Relaxed structures: Sc2PtAl4Ge2

In Sc2PtAl4Ge2, every Ge atom was replaced by Si, Sn or Pb. Each began in the structure of Sc2PtAl4Ge2, and the atoms and the lattice relaxed within its symmetry.

Sc2PtAl4Ge2 (I4/mmm), relaxed in r2SCAN (VASP):
{"group": "I4/mmm", "cell": {"a": 4.129, "c": 18.891}, "sites": [["Al", "8g", 0, 0.5, 0.0743], ["Ge", "4e", 0, 0, 0.3307], ["Pt", "2a", 0, 0, 0], ["Sc", "4e", 0, 0, 0.187]]}

Sc2PtAl4Ge2 (I4/mmm), relaxed in PBEsol (GPAW):
{"group": "I4/mmm", "cell": {"a": 4.112, "c": 18.881}, "sites": [["Al", "8g", 0, 0.5, 0.0751], ["Ge", "4e", 0, 0, 0.3292], ["Pt", "2a", 0, 0, 0], ["Sc", "4e", 0, 0, 0.1868]]}

Sc2PtAl4Si2 (I4/mmm), relaxed in PBEsol (GPAW):
{"group": "I4/mmm", "cell": {"a": 4.065, "c": 18.837}, "sites": [["Al", "8g", 0, 0.5, 0.0766], ["Pt", "2a", 0, 0, 0], ["Sc", "4e", 0, 0, 0.1893], ["Si", "4e", 0, 0, 0.3315]]}

Sc2PtAl4Sn2 (I4/mmm), relaxed in PBEsol (GPAW):
{"group": "I4/mmm", "cell": {"a": 4.254, "c": 19.336}, "sites": [["Al", "8g", 0, 0.5, 0.0713], ["Pt", "2a", 0, 0, 0], ["Sc", "4e", 0, 0, 0.1776], ["Sn", "4e", 0, 0, 0.3254]]}

Sc2PtAl4Pb2 (I4/mmm), relaxed in PBEsol (GPAW):
{"group": "I4/mmm", "cell": {"a": 4.304, "c": 19.508}, "sites": [["Al", "8g", 0, 0.5, 0.0702], ["Pb", "4e", 0, 0, 0.3216], ["Pt", "2a", 0, 0, 0], ["Sc", "4e", 0, 0, 0.1728]]}

Sc2PtAl4Pb2 (I4/mmm), held on the lattice of Sc2PtAl4Ge2, relaxed in r2SCAN (VASP):
{"group": "I4/mmm", "cell": {"a": 4.13, "c": 18.886}, "sites": [["Al", "8g", 0, 0.5, 0.0712], ["Pb", "4e", 0, 0, 0.3215], ["Pt", "2a", 0, 0, 0], ["Sc", "4e", 0, 0, 0.1751]]}

Sc2PtAl4Pb2 (I4/mmm), held on the lattice of Sc2PtAl4Ge2, relaxed in PBEsol (GPAW):
{"group": "I4/mmm", "cell": {"a": 4.112, "c": 18.881}, "sites": [["Al", "8g", 0, 0.5, 0.0719], ["Pb", "4e", 0, 0, 0.3203], ["Pt", "2a", 0, 0, 0], ["Sc", "4e", 0, 0, 0.1749]]}
